Relaxed surfaces of InTe3 (P-3m1)

Miller indices refer to the conventional cell with roughly a = 4.3 Å, c = 17.4 Å. A slab's termination, or an adsorbate's site, needn't be the most stable one. Unless it was free, the lattice is the bulk crystal's, which may come from another functional.

A (0001) slab (2 In and 6 Te atoms), relaxed in r2SCAN+rVV10 with the first 4 atoms held:
8
Lattice="4.3624 0 0 -2.1812 3.778 0 0 0 28.2785" pbc="T T F"
Te 0 0 11.246
Te 2.181 1.259 13.25
Te 0 2.519 15.028
Te 0 0 17.032
Te 0 2.519 7.179
In 0 0 8.516
In 0 0 19.762
Te 2.181 1.259 21.099
